Crystal record: AcF2I (P-3m1)

The starting structure is a guess, made by putting other elements into another crystal's structure, and relaxing or resizing it with learned potentials.

We optimised the atoms and lattice with plane-wave r2SCAN+D3(BJ) in our DFT code, keeping the symmetry. For comparison we relaxed it with the hybrid HSE06+D3(BJ) (our DFT code) and rVV10 (our DFT code).

Computing times, on virtual CPUs of a shared AMD EPYC server
Method | k-points | One run
r2SCAN+D3(BJ) (our DFT code) | 7×7×2 | 43 s on 1 CPU
rVV10 (our DFT code) | 7×7×2 | 28 s on 1 CPU
r2SCAN+rVV10 (our DFT code) | 7×7×2 | 30 s on 2 CPUs
DD-r2SCANH (VASP) | 4×4×1 | not given
HSE06+D3(BJ) (our DFT code) | 5×5×2 | 62 s on 2 CPUs
One run is the wall time to compute the 8-atom cell from scratch, at fixed geometry with those k-points, plus any analysis of its bands, orbitals and charges, which differs between methods. One run of DD-r2SCANH (VASP) leaves out the run for its permittivity. Semilocal runs correct the energies, forces and stresses of HSE06+D3(BJ) (our DFT code) for a coarse k-mesh, and a single run's time leaves them out.

Spin-orbit coupling is left out of the properties listed below, though the crystal holds Ac and I. The formation energy's elemental references include the I2 molecule. HSE06+D3(BJ) (our DFT code): In tests on layered crystals, this functional made a layer's own lattice about 1% too small, and put the layers about 3% too close. The HSE06+D3(BJ) k-mesh is coarse, which can put its gap about 0.05 eV off.

data_AcF2I
_symmetry_space_group_name_H-M 'P-3m1'
_symmetry_Int_Tables_number 164
_cell_length_a 4.352
_cell_length_b 4.352
_cell_length_c 11.79
_cell_angle_alpha 90
_cell_angle_beta 90
_cell_angle_gamma 120
loop_
_atom_site_label
_atom_site_fract_x
_atom_site_fract_y
_atom_site_fract_z
F1 0 0 0.1363
F2 0.6667 0.3333 0.0585
I1 0.6667 0.3333 0.3519
Ac1 0.3333 0.6667 0.1543

Property | Method and value
Band gap (eV) | r2SCAN+D3(BJ) gives 4.87, HSE06+D3(BJ) gives 5.34, rVV10 gives 4.14
Formation energy (eV/atom) | r2SCAN+D3(BJ) gives −3.815, rVV10 gives −3.631
Volume per atom (Å³) | r2SCAN+D3(BJ) gives 24.17, HSE06+D3(BJ) gives 23.26, rVV10 gives 24.39
Bulk modulus (GPa) | HSE06+D3(BJ) gives 41, rVV10 gives 39

In r2SCAN+D3(BJ) the valence edge is mainly I p. The hybrid DD-r2SCANH in the program VASP disagrees on the band gap, giving 6.73 eV.

At 0 K, r2SCAN+D3(BJ) finds no imaginary vibration at the zone centre.